Relaxed structures: In0.25Al0.75As0.125Sb0.875/In0.6875Ga0.3125As0.5625Sb0.4375 on GaSb(001)

Each layer is strained to the substrate's lattice, and an alloy is one quasirandom cell.

A superlattice of the two layers (Al18As18Ga6In24Sb30), relaxed in r2SCAN:
96
Lattice="8.6394 0 0 0 8.6394 0 0 0 37.3423" pbc="T T T"
Al 4.333 4.198 0.817
In 8.62 4.353 0.768
In 8.58 8.602 0.827
Al 4.364 0.111 0.908
Sb 2.227 4.301 2.418
Sb 2.206 0.027 2.462
Sb 6.406 4.29 2.451
Sb 6.421 0.031 2.584
Al 2.204 6.467 3.941
Al 2.066 2.185 4.031
Al 6.431 6.426 4.008
Al 6.582 2.22 4.091
Sb 4.31 2.186 5.515
As 0.019 2.278 5.466
Sb 0.023 6.363 5.454
Sb 4.29 6.442 5.581
Al 4.33 0.019 7.029
In 8.621 0.086 6.97
Al 0.088 4.21 7.046
Al 4.217 4.282 7.134
As 2.147 4.209 8.495
Sb 2.239 0.091 8.595
Sb 6.479 4.301 8.572
Sb 6.392 0.007 8.668
Al 2.203 2.291 10.065
In 2.196 6.355 10.073
Al 6.431 2.186 10.177
Al 6.43 6.447 10.165
Sb 0.031 2.193 11.566
Sb 8.575 6.455 11.666
Sb 4.284 2.212 11.752
Sb 4.37 6.446 11.862
In 0.04 0.035 13.31
Al 4.295 0.052 13.331
Al 4.327 4.282 13.42
In 8.624 4.29 13.375
Sb 6.415 0.059 14.933
Sb 2.238 0.046 15.017
Sb 2.218 4.283 15.032
Sb 6.413 4.278 15.047
Al 6.457 6.524 16.45
Al 2.186 6.484 16.5
Al 6.56 2.129 16.601
Al 2.083 2.165 16.648
As 8.614 2.134 18.001
Sb 4.341 6.496 18.027
Sb 8.624 6.502 17.968
Sb 4.35 2.158 18.09
In 8.55 4.243 19.614
In 8.62 0.074 19.687
In 4.443 4.356 19.785
In 4.341 8.619 19.807
As 2.137 0.037 21.23
Sb 2.125 4.308 21.308
As 6.551 4.404 21.348
As 6.508 8.577 21.298
Ga 6.57 6.52 22.707
In 6.474 2.145 22.785
In 2.067 6.625 22.849
In 2.192 2.039 22.916
As 8.607 2.037 24.308
Sb 4.462 6.505 24.342
As 8.485 6.628 24.264
As 4.376 2.122 24.419
In 8.601 4.334 25.62
Ga 8.506 0.023 25.729
Ga 4.379 4.217 25.768
Ga 4.471 0.089 25.86
Sb 2.121 0.004 27.163
Sb 2.209 4.311 27.243
As 6.541 0.11 27.264
Sb 6.455 4.214 27.371
Ga 6.574 2.022 28.848
In 6.547 6.613 28.819
In 2.064 6.502 28.933
In 2.056 2.131 28.963
Sb 4.457 2.085 30.429
As 8.485 2.11 30.417
Sb 4.346 6.539 30.496
As 8.584 6.513 30.482
In 8.49 4.298 31.936
In 8.586 0.009 32.058
In 4.499 4.305 32.097
In 4.348 0.004 32.269
Sb 2.138 4.27 33.547
As 2.101 0.04 33.617
As 6.537 4.402 33.734
As 6.523 8.557 33.743
Ga 6.542 6.488 35.124
In 2.092 6.551 35.139
In 6.486 2.155 35.19
In 2.166 2.082 35.263
As 8.532 6.495 36.575
As 8.622 2.139 36.702
Sb 4.414 6.5 36.745
As 4.346 2.127 36.797
